Relaxed structures from a DFT study of these cases:
- a 2-atom W cluster on α-cristobalite SiO2(101) with 4.9 F per nm²
- a single W adatom on α-cristobalite SiO2(101) with 4.9 F per nm²
- a 3-atom W cluster on α-cristobalite SiO2(101) with 4.9 F per nm²
- a 4-atom W cluster on α-cristobalite SiO2(101) with 4.9 F per nm²
- a 5-atom W cluster on α-cristobalite SiO2(101) with 4.9 F per nm²
- a 6-atom W cluster on α-cristobalite SiO2(101) with 4.9 F per nm²

They can include metastable forms and reference structures, such as a clean host or a free molecule. Learned potentials proposed many of the starting structures, and made any amorphous part.

A slab (F8H8O56Si32W4), relaxed in r2SCAN+rVV10 with the first 40 atoms held:
108
Lattice="12.8567 0 0 -2.0524 12.6918 0 0 0 26.7" pbc="T T F"
H 7.08 2.814 2
H 3.353 5.987 2
H -0.375 9.16 2
H 8.755 12.333 2
H 1.73 0.184 2.474
H 10.859 3.357 2.474
H 7.132 6.53 2.474
H 3.405 9.703 2.474
O 5.86 1.102 3.332
O 2.133 4.275 3.332
O 11.262 7.448 3.332
O 7.535 10.621 3.332
Si 6.589 2.542 3.355
Si 2.862 5.715 3.355
Si -0.866 8.888 3.355
Si 8.264 12.061 3.355
Si 2.254 0.294 3.843
O 9.267 0.518 3.774
Si 11.383 3.467 3.843
O 5.539 3.691 3.774
Si 7.656 6.64 3.843
O 1.812 6.864 3.774
Si 3.929 9.813 3.843
O 10.941 10.037 3.774
O 0 2.816 3.898
O 9.129 5.989 3.898
O 5.402 9.162 3.898
O 1.675 12.335 3.898
Si 5.232 0.017 4.345
O 2.383 1.84 4.29
Si 1.505 3.19 4.345
O 11.512 5.013 4.29
Si 10.634 6.363 4.345
O 7.785 8.186 4.29
Si 6.907 9.536 4.345
O 4.058 11.359 4.29
O 7.806 2.578 4.414
O 4.078 5.75 4.414
O 0.351 8.923 4.414
O 9.48 12.096 4.414
Si 9.104 1.72 4.848
Si 5.378 4.892 4.848
Si 1.644 8.066 4.83
Si 10.781 11.239 4.843
O 10.409 2.676 4.865
O 6.683 5.844 4.861
O 2.947 9.018 4.868
O -0.775 12.198 4.864
O 5.285 0.666 5.824
O 1.561 3.831 5.83
O 10.66 7.013 5.825
O 6.919 10.103 5.858
O 8.936 1.14 6.345
O 5.212 4.267 6.324
O 1.391 7.458 6.309
O 10.613 10.648 6.332
Si 4.775 0.447 7.336
O 0.319 2.216 7.444
Si 1.086 3.625 7.351
Si 10.244 6.831 7.37
Si 6.411 9.912 7.388
O 1.966 11.716 7.381
O 9.577 5.377 7.537
O 3.648 6.938 7.594
O 5.568 8.566 7.561
O 3.743 1.621 7.737
Si 2.227 7.661 7.669
O 5.44 11.166 7.725
Si 9.59 1.322 7.815
O 7.384 3.866 7.794
Si 5.897 4.515 7.774
O 0.07 4.812 7.761
O 9.206 7.965 7.828
Si -1.588 10.854 7.796
O 11.065 0.661 7.859
O -0.124 10.173 7.856
O 6.044 6.067 8.115
O 2.304 9.214 8.074
O 9.763 2.877 8.212
O -1.411 12.42 8.155
Si 12.563 1.023 8.328
O 11.584 6.987 8.285
Si 1.389 10.52 8.28
O 6.007 0.512 8.377
O 2.343 3.724 8.37
Si 8.855 4.199 8.354
O 7.697 10.025 8.372
Si 5.052 7.317 8.515
Si 3.629 2.833 8.797
O 4.956 3.736 8.843
Si -0.077 6.044 8.776
Si 8.992 9.202 8.849
Si 5.257 12.347 8.794
O 8.614 0.596 8.873
O 1.353 6.87 8.862
O 10.291 10.16 8.859
F 12.56 1.47 9.837
F 1.443 10.946 9.793
F 8.776 4.61 9.871
F 6.449 8.014 9.86
F 3.382 2.244 10.229
F -0.375 5.533 10.227
F 5.023 11.747 10.229
W 3.034 6.341 10.339
F 8.891 8.695 10.328
W 4.887 7.594 11.086
W 2.702 5.896 12.513
W 4.977 5.9 12.572

A slab (F8H8O56Si32W4), relaxed in r2SCAN+rVV10 with the first 40 atoms held:
108
Lattice="12.8567 0 0 -2.0524 12.6918 0 0 0 26.7" pbc="T T F"
H 7.08 2.814 2
H 3.353 5.987 2
H -0.375 9.16 2
H 8.755 12.333 2
H 1.73 0.184 2.474
H 10.859 3.357 2.474
H 7.132 6.53 2.474
H 3.405 9.703 2.474
O 5.86 1.102 3.332
O 2.133 4.275 3.332
O 11.262 7.448 3.332
O 7.535 10.621 3.332
Si 6.589 2.542 3.355
Si 2.862 5.715 3.355
Si -0.866 8.888 3.355
Si 8.264 12.061 3.355
Si 2.254 0.294 3.843
O 9.267 0.518 3.774
Si 11.383 3.467 3.843
O 5.539 3.691 3.774
Si 7.656 6.64 3.843
O 1.812 6.864 3.774
Si 3.929 9.813 3.843
O 10.941 10.037 3.774
O 0 2.816 3.898
O 9.129 5.989 3.898
O 5.402 9.162 3.898
O 1.675 12.335 3.898
Si 5.232 0.017 4.345
O 2.383 1.84 4.29
Si 1.505 3.19 4.345
O 11.512 5.013 4.29
Si 10.634 6.363 4.345
O 7.785 8.186 4.29
Si 6.907 9.536 4.345
O 4.058 11.359 4.29
O 7.806 2.578 4.414
O 4.078 5.75 4.414
O 0.351 8.923 4.414
O 9.48 12.096 4.414
Si 9.105 1.721 4.846
Si 5.376 4.892 4.847
Si 1.646 8.065 4.844
Si 10.776 11.235 4.845
O 10.409 2.674 4.866
O 6.68 5.846 4.866
O 2.952 9.017 4.866
O -0.775 12.191 4.866
O 5.268 0.65 5.832
O 1.539 3.829 5.831
O 10.704 7.005 5.817
O 6.935 10.143 5.843
O 8.91 1.154 6.345
O 5.181 4.289 6.332
O 1.41 7.48 6.327
O 10.561 10.643 6.331
Si 4.725 0.366 7.323
O 0.252 2.121 7.314
Si 0.996 3.553 7.323
O 9.369 5.345 7.315
Si 10.136 6.776 7.304
O 1.95 11.614 7.319
O 5.662 8.489 7.425
Si 6.437 9.907 7.363
O 3.657 1.502 7.738
O 9.137 7.973 7.66
O 5.401 11.092 7.741
Si 9.519 1.33 7.834
Si 5.776 4.453 7.826
O -0.049 4.699 7.756
O 3.533 6.969 7.786
Si 2.063 7.62 7.799
O -0.185 10.148 7.85
Si -1.661 10.803 7.803
O 10.986 0.662 7.912
O 7.266 3.832 7.905
O 9.667 2.89 8.244
O 2.205 9.168 8.242
O -1.514 12.362 8.211
Si 12.507 1.006 8.303
Si 8.773 4.226 8.297
O 5.876 5.995 8.265
Si 5.006 7.343 8.338
Si 1.319 10.504 8.297
O 5.937 0.424 8.384
O 2.216 3.582 8.379
O 11.354 6.77 8.363
O 7.663 9.975 8.404
Si 3.507 2.714 8.793
O 4.822 3.635 8.834
Si -0.211 5.923 8.797
O 1.109 6.84 8.838
Si 5.204 12.289 8.8
O 8.532 0.577 8.858
O 10.243 10.049 8.875
Si 8.781 8.914 8.96
F 7.511 7.692 9.617
F 12.573 1.551 9.779
F 8.82 4.822 9.768
F 4.837 7.839 9.822
F 1.329 11.07 9.766
F 3.286 2.136 10.234
F -0.436 5.359 10.246
F 4.995 11.706 10.241
W 10.297 9.449 10.944
W 8.985 7.596 11.189
W -1.34 8.438 12.632
W 9.512 7.823 13.42

A slab (F8H8O56Si32W4), relaxed in r2SCAN+rVV10 with the first 40 atoms held:
108
Lattice="12.8567 0 0 -2.0524 12.6918 0 0 0 26.7" pbc="T T F"
H 7.08 2.814 2
H 3.353 5.987 2
H -0.375 9.16 2
H 8.755 12.333 2
H 1.73 0.184 2.474
H 10.859 3.357 2.474
H 7.132 6.53 2.474
H 3.405 9.703 2.474
O 5.86 1.102 3.332
O 2.133 4.275 3.332
O 11.262 7.448 3.332
O 7.535 10.621 3.332
Si 6.589 2.542 3.355
Si 2.862 5.715 3.355
Si -0.866 8.888 3.355
Si 8.264 12.061 3.355
Si 2.254 0.294 3.843
O 9.267 0.518 3.774
Si 11.383 3.467 3.843
O 5.539 3.691 3.774
Si 7.656 6.64 3.843
O 1.812 6.864 3.774
Si 3.929 9.813 3.843
O 10.941 10.037 3.774
O 0 2.816 3.898
O 9.129 5.989 3.898
O 5.402 9.162 3.898
O 1.675 12.335 3.898
Si 5.232 0.017 4.345
O 2.383 1.84 4.29
Si 1.505 3.19 4.345
O 11.512 5.013 4.29
Si 10.634 6.363 4.345
O 7.785 8.186 4.29
Si 6.907 9.536 4.345
O 4.058 11.359 4.29
O 7.806 2.578 4.414
O 4.078 5.75 4.414
O 0.351 8.923 4.414
O 9.48 12.096 4.414
Si 9.104 1.72 4.85
Si 5.375 4.901 4.833
Si 1.649 8.061 4.844
Si 10.778 11.237 4.847
O 10.408 2.678 4.867
O 6.69 5.836 4.865
O 2.948 9.021 4.866
O -0.776 12.194 4.866
O 5.266 0.673 5.822
O 1.554 3.821 5.833
O 10.677 6.988 5.837
O 6.935 10.122 5.849
O 5.133 4.312 6.31
O 1.451 7.441 6.326
O 10.585 10.641 6.335
O 8.925 1.155 6.351
O 2.026 11.535 7.229
Si 4.762 0.302 7.309
O 0.349 2.079 7.35
Si 1.095 3.508 7.343
O 9.614 5.23 7.448
Si 10.263 6.709 7.367
O 5.843 8.306 7.438
Si 6.463 9.778 7.363
O 7.358 3.807 7.629
Si 5.841 4.374 7.747
O 3.707 6.968 7.676
Si 2.235 7.582 7.736
Si 9.546 1.242 7.843
O 3.654 1.36 7.815
O 0.057 4.647 7.827
O -0.131 10.122 7.804
Si -1.607 10.773 7.804
O 5.387 10.909 7.803
O 11.043 0.642 7.861
O 9.182 7.792 7.86
O 2.261 9.125 8.203
Si 1.38 10.461 8.237
O -1.48 12.32 8.246
O 6.005 0.341 8.332
Si 12.551 0.97 8.315
O 2.357 3.551 8.348
Si 8.79 4.132 8.271
O 11.569 6.82 8.321
O 9.638 2.777 8.367
O 5.97 5.866 8.366
O 7.742 9.936 8.354
Si 5.071 7.373 8.603
O 5.005 3.419 8.734
O 8.6 0.393 8.824
Si 3.606 2.638 8.802
Si -0.051 5.916 8.805
Si 8.999 9.067 8.838
Si 5.227 12.162 8.799
O 1.343 6.754 8.856
O 10.329 9.972 8.85
F 8.535 4.734 9.735
F 1.405 11.056 9.693
F 12.568 1.526 9.786
F 3.381 2.16 10.28
F -0.295 5.448 10.284
F 8.781 8.546 10.303
F 4.969 11.657 10.257
W 6.244 5.992 10.629
W 3.202 6.618 10.753
W 5.096 8.017 10.974
W 4.533 5.288 12.004
F 5.464 9.532 12.066

A slab (F8H8O56Si32W4), relaxed in PBEsol with the first 40 atoms held:
108
Lattice="12.8567 0 0 -2.0524 12.6918 0 0 0 26.7" pbc="T T F"
H 7.08 2.814 2
H 3.353 5.987 2
H -0.375 9.16 2
H 8.755 12.333 2
H 1.73 0.184 2.474
H 10.859 3.357 2.474
H 7.132 6.53 2.474
H 3.405 9.703 2.474
O 5.86 1.102 3.332
O 2.133 4.275 3.332
O 11.262 7.448 3.332
O 7.535 10.621 3.332
Si 6.589 2.542 3.355
Si 2.862 5.715 3.355
Si -0.866 8.888 3.355
Si 8.264 12.061 3.355
Si 2.254 0.294 3.843
O 9.267 0.518 3.774
Si 11.383 3.467 3.843
O 5.539 3.691 3.774
Si 7.656 6.64 3.843
O 1.812 6.864 3.774
Si 3.929 9.813 3.843
O 10.941 10.037 3.774
O 0 2.816 3.898
O 9.129 5.989 3.898
O 5.402 9.162 3.898
O 1.675 12.335 3.898
Si 5.232 0.017 4.345
O 2.383 1.84 4.29
Si 1.505 3.19 4.345
O 11.512 5.013 4.29
Si 10.634 6.363 4.345
O 7.785 8.186 4.29
Si 6.907 9.536 4.345
O 4.058 11.359 4.29
O 7.806 2.578 4.414
O 4.078 5.75 4.414
O 0.351 8.923 4.414
O 9.48 12.096 4.414
Si 5.378 4.888 4.849
Si 9.107 1.718 4.86
O 10.413 2.679 4.884
O 6.684 5.851 4.885
Si 1.65 8.059 4.865
O 2.965 9.006 4.872
Si 10.781 11.238 4.857
O -0.775 12.203 4.878
O 5.279 0.686 5.82
O 10.669 6.998 5.841
O 6.925 10.175 5.843
O 1.523 3.808 5.854
O 5.183 4.263 6.333
O 10.553 10.668 6.349
O 8.933 1.142 6.371
O 1.497 7.405 6.351
Si 4.719 0.46 7.329
Si 1.059 3.662 7.397
Si 10.152 6.804 7.359
Si 6.449 9.982 7.375
O 1.902 11.766 7.416
O 9.432 5.358 7.456
O 5.695 8.552 7.483
O 0.244 2.275 7.56
O 3.731 1.695 7.706
O -0.083 10.168 7.71
O 7.334 3.783 7.846
Si 5.863 4.453 7.792
O 0.117 4.931 7.791
Si 2.175 7.8 7.784
O 9.107 7.973 7.754
Si -1.537 10.829 7.784
O 5.394 11.137 7.8
O 11.046 0.645 7.925
Si 9.579 1.321 7.855
O 3.587 6.986 7.937
O 2.394 9.369 7.889
O 6.053 6.033 8.11
O -1.418 12.41 8.196
O 5.995 0.594 8.347
O 9.749 2.88 8.27
Si 5.114 7.319 8.314
Si 12.551 1.01 8.404
O 2.31 3.751 8.42
Si 8.81 4.188 8.37
O 11.393 6.918 8.4
O 7.707 10.081 8.388
Si 1.383 10.579 8.491
Si 3.589 2.846 8.823
Si -0.128 6.135 8.829
Si 9.004 9.204 8.812
Si 5.194 12.393 8.789
O 8.592 0.579 8.915
O 4.912 3.776 8.91
O 1.125 7.207 8.949
O 10.337 10.102 8.868
F 12.551 1.395 9.939
F 8.751 4.675 9.872
F 5.28 7.646 9.895
F 3.35 2.233 10.258
F -0.289 5.613 10.312
F 8.75 8.627 10.259
F 4.873 11.856 10.285
W 0.935 10.876 10.811
W 1.544 8.579 10.88
W 3.723 8.409 11.418
W 3.173 10.654 11.486
F 3.577 11.544 13.103

A slab (F8H8O56Si32W4), relaxed in rev-vdW-DF2 with the first 40 atoms held:
108
Lattice="12.8567 0 0 -2.0524 12.6918 0 0 0 26.7" pbc="T T F"
H 7.08 2.814 2
H 3.353 5.987 2
H -0.375 9.16 2
H 8.755 12.333 2
H 1.73 0.184 2.474
H 10.859 3.357 2.474
H 7.132 6.53 2.474
H 3.405 9.703 2.474
O 5.86 1.102 3.332
O 2.133 4.275 3.332
O 11.262 7.448 3.332
O 7.535 10.621 3.332
Si 6.589 2.542 3.355
Si 2.862 5.715 3.355
Si -0.866 8.888 3.355
Si 8.264 12.061 3.355
Si 2.254 0.294 3.843
O 9.267 0.518 3.774
Si 11.383 3.467 3.843
O 5.539 3.691 3.774
Si 7.656 6.64 3.843
O 1.812 6.864 3.774
Si 3.929 9.813 3.843
O 10.941 10.037 3.774
O 0 2.816 3.898
O 9.129 5.989 3.898
O 5.402 9.162 3.898
O 1.675 12.335 3.898
Si 5.232 0.017 4.345
O 2.383 1.84 4.29
Si 1.505 3.19 4.345
O 11.512 5.013 4.29
Si 10.634 6.363 4.345
O 7.785 8.186 4.29
Si 6.907 9.536 4.345
O 4.058 11.359 4.29
O 7.806 2.578 4.414
O 4.078 5.75 4.414
O 0.351 8.923 4.414
O 9.48 12.096 4.414
Si 9.105 1.715 4.865
O 10.415 2.674 4.892
Si 5.377 4.888 4.864
O 6.687 5.848 4.892
Si 1.651 8.059 4.866
O 2.959 9.023 4.892
Si 10.78 11.235 4.863
O -0.765 12.192 4.892
O 5.264 0.655 5.844
O 1.538 3.822 5.844
O 10.662 6.995 5.847
O 6.936 10.168 5.848
O 8.891 1.114 6.358
O 5.163 4.284 6.355
O 1.442 7.45 6.354
O 10.561 10.638 6.355
Si 4.686 0.387 7.336
O 0.212 2.107 7.332
Si 0.951 3.557 7.334
O 9.342 5.272 7.33
Si 10.092 6.717 7.342
O 5.602 8.448 7.321
Si 6.351 9.89 7.337
O 1.884 11.633 7.326
O 3.626 1.549 7.734
O -0.115 4.718 7.716
O 9.026 7.879 7.74
O 5.295 11.057 7.736
O 10.974 0.58 7.937
Si 9.504 1.265 7.861
O 7.245 3.745 7.932
Si 5.778 4.437 7.856
O 3.523 6.917 7.946
Si 2.049 7.595 7.861
O -0.213 10.11 7.919
Si -1.686 10.796 7.857
O 2.23 9.174 8.235
O 9.673 2.825 8.283
O 5.958 6 8.267
Si 5.036 7.327 8.347
Si 1.304 10.488 8.308
O -1.502 12.354 8.279
O 5.885 0.427 8.43
Si 12.486 0.993 8.353
O 2.155 3.607 8.426
Si 8.757 4.157 8.35
O 11.288 6.769 8.438
O 7.545 9.927 8.439
Si 3.463 2.742 8.829
Si -0.262 5.893 8.839
Si 8.869 9.077 8.826
Si 5.142 12.25 8.832
O 8.507 0.501 8.885
O 4.777 3.686 8.884
O 1.06 6.821 8.873
O 10.164 10.042 8.873
F 12.527 1.571 9.828
F 8.791 4.742 9.823
F 5.101 7.903 9.825
F 1.388 11.13 9.8
F 3.256 2.118 10.267
F -0.479 5.225 10.251
F 8.69 8.472 10.281
F 4.922 11.637 10.272
W 0.897 9.717 11.719
W -1.181 8.78 12.04
W 2.297 8.011 12.362
W 0.276 7.607 13.372

A slab (F8H8O56Si32W4), relaxed in PBEsol with the first 40 atoms held:
108
Lattice="12.8567 0 0 -2.0524 12.6918 0 0 0 26.7" pbc="T T F"
H 7.08 2.814 2
H 3.353 5.987 2
H -0.375 9.16 2
H 8.755 12.333 2
H 1.73 0.184 2.474
H 10.859 3.357 2.474
H 7.132 6.53 2.474
H 3.405 9.703 2.474
O 5.86 1.102 3.332
O 2.133 4.275 3.332
O 11.262 7.448 3.332
O 7.535 10.621 3.332
Si 6.589 2.542 3.355
Si 2.862 5.715 3.355
Si -0.866 8.888 3.355
Si 8.264 12.061 3.355
Si 2.254 0.294 3.843
O 9.267 0.518 3.774
Si 11.383 3.467 3.843
O 5.539 3.691 3.774
Si 7.656 6.64 3.843
O 1.812 6.864 3.774
Si 3.929 9.813 3.843
O 10.941 10.037 3.774
O 0 2.816 3.898
O 9.129 5.989 3.898
O 5.402 9.162 3.898
O 1.675 12.335 3.898
Si 5.232 0.017 4.345
O 2.383 1.84 4.29
Si 1.505 3.19 4.345
O 11.512 5.013 4.29
Si 10.634 6.363 4.345
O 7.785 8.186 4.29
Si 6.907 9.536 4.345
O 4.058 11.359 4.29
O 7.806 2.578 4.414
O 4.078 5.75 4.414
O 0.351 8.923 4.414
O 9.48 12.096 4.414
Si 9.107 1.72 4.859
O 10.416 2.675 4.883
Si 5.379 4.891 4.859
O 6.686 5.848 4.883
Si 1.649 8.064 4.855
O 2.959 9.019 4.883
Si 10.779 11.235 4.859
O -0.769 12.192 4.883
O 5.268 0.645 5.844
O 1.545 3.821 5.843
O 10.694 6.999 5.832
O 6.937 10.135 5.856
O 1.411 7.483 6.348
O 8.91 1.155 6.367
O 5.182 4.293 6.354
O 10.563 10.649 6.357
Si 4.732 0.37 7.346
Si 1.004 3.555 7.345
Si 10.139 6.776 7.335
O 0.253 2.121 7.355
O 9.366 5.345 7.359
Si 6.447 9.91 7.389
O 1.954 11.615 7.361
O 5.663 8.493 7.471
O 9.138 7.978 7.704
O 3.659 1.513 7.758
O -0.047 4.709 7.765
O 3.541 6.955 7.811
Si 2.07 7.622 7.825
Si -1.65 10.81 7.834
O 5.408 11.104 7.761
O 10.991 0.646 7.942
Si 9.526 1.332 7.861
O 7.271 3.814 7.938
Si 5.783 4.456 7.856
O -0.177 10.137 7.882
O 9.691 2.892 8.281
Si 8.776 4.221 8.348
O 5.9 6 8.308
O 2.228 9.17 8.283
Si 1.326 10.503 8.348
O -1.491 12.369 8.259
O 5.946 0.444 8.415
Si 12.509 1.007 8.354
O 2.222 3.601 8.412
O 11.363 6.784 8.397
Si 5.007 7.342 8.388
O 7.677 9.994 8.436
Si 3.512 2.72 8.828
Si -0.202 5.923 8.828
Si 5.211 12.295 8.835
O 8.542 0.588 8.906
O 4.83 3.646 8.881
O 1.122 6.844 8.882
O 10.253 10.059 8.926
Si 8.792 8.928 9.008
F 7.502 7.722 9.696
F 12.562 1.545 9.841
F 8.815 4.797 9.834
F 1.33 11.058 9.829
F 4.82 7.822 9.882
F 3.285 2.138 10.276
F -0.426 5.345 10.281
F 4.993 11.709 10.283
W 10.273 9.514 10.998
W 8.965 7.669 11.254
W -1.377 8.529 12.685
W 9.487 7.896 13.471

A slab (F8H8O56Si32W4), relaxed in rev-vdW-DF2 with the first 40 atoms held:
108
Lattice="12.8567 0 0 -2.0524 12.6918 0 0 0 26.7" pbc="T T F"
H 7.08 2.814 2
H 3.353 5.987 2
H -0.375 9.16 2
H 8.755 12.333 2
H 1.73 0.184 2.474
H 10.859 3.357 2.474
H 7.132 6.53 2.474
H 3.405 9.703 2.474
O 5.86 1.102 3.332
O 2.133 4.275 3.332
O 11.262 7.448 3.332
O 7.535 10.621 3.332
Si 6.589 2.542 3.355
Si 2.862 5.715 3.355
Si -0.866 8.888 3.355
Si 8.264 12.061 3.355
Si 2.254 0.294 3.843
O 9.267 0.518 3.774
Si 11.383 3.467 3.843
O 5.539 3.691 3.774
Si 7.656 6.64 3.843
O 1.812 6.864 3.774
Si 3.929 9.813 3.843
O 10.941 10.037 3.774
O 0 2.816 3.898
O 9.129 5.989 3.898
O 5.402 9.162 3.898
O 1.675 12.335 3.898
Si 5.232 0.017 4.345
O 2.383 1.84 4.29
Si 1.505 3.19 4.345
O 11.512 5.013 4.29
Si 10.634 6.363 4.345
O 7.785 8.186 4.29
Si 6.907 9.536 4.345
O 4.058 11.359 4.29
O 7.806 2.578 4.414
O 4.078 5.75 4.414
O 0.351 8.923 4.414
O 9.48 12.096 4.414
Si 9.106 1.716 4.865
O 10.417 2.675 4.892
Si 5.377 4.887 4.866
O 6.688 5.847 4.893
Si 1.646 8.061 4.862
O 2.96 9.017 4.893
Si 10.777 11.232 4.863
O -0.767 12.192 4.893
O 5.271 0.658 5.843
O 1.547 3.836 5.841
O 10.693 7.009 5.834
O 6.938 10.146 5.857
O 8.901 1.13 6.366
O 5.173 4.273 6.357
O 1.393 7.466 6.35
O 10.554 10.63 6.355
Si 4.718 0.364 7.339
O 0.238 2.111 7.314
Si 0.986 3.553 7.335
O 9.358 5.331 7.341
Si 10.124 6.774 7.333
O 1.956 11.595 7.327
O 5.662 8.469 7.442
Si 6.429 9.902 7.383
O 9.116 7.971 7.71
O 3.627 1.495 7.753
O -0.078 4.7 7.759
O 3.537 6.917 7.792
Si 2.067 7.595 7.825
Si -1.645 10.794 7.83
O 5.371 11.085 7.758
O 10.995 0.607 7.936
Si 9.527 1.3 7.861
O 7.271 3.78 7.934
Si 5.78 4.428 7.86
O -0.174 10.105 7.873
O -1.465 12.361 8.236
Si 12.517 0.991 8.328
O 9.703 2.868 8.267
Si 8.781 4.197 8.335
O 5.906 5.977 8.309
O 2.24 9.148 8.278
Si 1.334 10.484 8.328
O 5.925 0.439 8.423
O 2.195 3.589 8.419
O 11.343 6.782 8.41
Si 5.006 7.319 8.369
O 7.647 9.99 8.45
Si 3.487 2.702 8.832
Si -0.222 5.91 8.834
Si 5.189 12.278 8.839
O 8.535 0.56 8.906
O 4.816 3.62 8.883
O 1.113 6.823 8.887
O 10.246 10.066 8.926
Si 8.779 8.931 9.016
F 7.491 7.704 9.721
F 12.577 1.55 9.814
F 8.825 4.776 9.825
F 1.34 11.062 9.807
F 4.806 7.825 9.86
F 3.258 2.108 10.281
F -0.449 5.32 10.287
F 4.971 11.682 10.289
W 10.273 9.54 11.023
W 8.967 7.676 11.294
W -1.341 8.543 12.695
W 9.526 7.885 13.519

A slab (F8H8O56Si32W5), relaxed in r2SCAN+rVV10 with the first 40 atoms held:
109
Lattice="12.8567 0 0 -2.0524 12.6918 0 0 0 26.7" pbc="T T F"
H 7.08 2.814 2
H 3.353 5.987 2
H -0.375 9.16 2
H 8.755 12.333 2
H 1.73 0.184 2.474
H 10.859 3.357 2.474
H 7.132 6.53 2.474
H 3.405 9.703 2.474
O 5.86 1.102 3.332
O 2.133 4.275 3.332
O 11.262 7.448 3.332
O 7.535 10.621 3.332
Si 6.589 2.542 3.355
Si 2.862 5.715 3.355
Si -0.866 8.888 3.355
Si 8.264 12.061 3.355
Si 2.254 0.294 3.843
O 9.267 0.518 3.774
Si 11.383 3.467 3.843
O 5.539 3.691 3.774
Si 7.656 6.64 3.843
O 1.812 6.864 3.774
Si 3.929 9.813 3.843
O 10.941 10.037 3.774
O 0 2.816 3.898
O 9.129 5.989 3.898
O 5.402 9.162 3.898
O 1.675 12.335 3.898
Si 5.232 0.017 4.345
O 2.383 1.84 4.29
Si 1.505 3.19 4.345
O 11.512 5.013 4.29
Si 10.634 6.363 4.345
O 7.785 8.186 4.29
Si 6.907 9.536 4.345
O 4.058 11.359 4.29
O 7.806 2.578 4.414
O 4.078 5.75 4.414
O 0.351 8.923 4.414
O 9.48 12.096 4.414
Si 9.102 1.716 4.847
Si 5.377 4.891 4.845
Si 1.649 8.065 4.847
Si 10.776 11.239 4.842
O 10.406 2.673 4.866
O 6.68 5.848 4.866
O 2.954 9.019 4.867
O -0.775 12.191 4.867
O 5.273 0.632 5.838
O 1.551 3.824 5.831
O 10.658 7.012 5.832
O 6.937 10.182 5.816
O 8.905 1.122 6.334
O 5.19 4.296 6.333
O 1.454 7.464 6.332
O 10.555 10.647 6.328
O 0.335 2.054 7.304
Si 1.037 3.508 7.326
O 9.436 5.254 7.299
Si 10.17 6.687 7.333
Si 6.441 9.951 7.329
Si 4.817 0.377 7.369
O 5.727 8.501 7.407
O 2.038 11.626 7.432
O -0.115 10.146 7.708
O 5.446 11.122 7.75
O 11.037 0.613 7.827
Si 9.562 1.274 7.798
O 3.745 1.524 7.77
Si 5.829 4.456 7.811
O -0.043 4.622 7.769
O 3.589 6.982 7.827
Si 2.095 7.597 7.812
Si -1.59 10.776 7.774
O 7.301 3.794 7.861
O 9.107 7.789 7.856
O 9.719 2.828 8.219
O 5.986 6.015 8.21
Si 12.54 0.962 8.288
Si 8.81 4.149 8.288
Si 5.081 7.341 8.308
O 2.197 9.131 8.286
O 7.759 9.988 8.273
Si 1.343 10.491 8.325
O -1.487 12.312 8.252
O 6.06 0.487 8.382
O 2.259 3.574 8.376
O 11.412 6.731 8.359
Si 3.569 2.739 8.81
O 4.858 3.703 8.849
Si -0.166 5.855 8.8
O 1.163 6.757 8.824
Si 8.998 9.11 8.757
O 10.363 9.937 8.824
O 8.619 0.528 8.881
Si 5.114 12.138 9.001
F 12.54 1.544 9.749
F 3.747 10.95 9.675
F 8.84 4.725 9.754
F 5.063 7.819 9.812
F 1.103 10.981 9.801
F 3.354 2.184 10.262
F -0.405 5.316 10.252
F 8.67 8.69 10.281
W 6.717 12.551 10.962
W 4.916 11.124 11.434
W 7.213 10.243 11.551
W 7.338 0.331 12.927
W 6.793 11.4 13.522
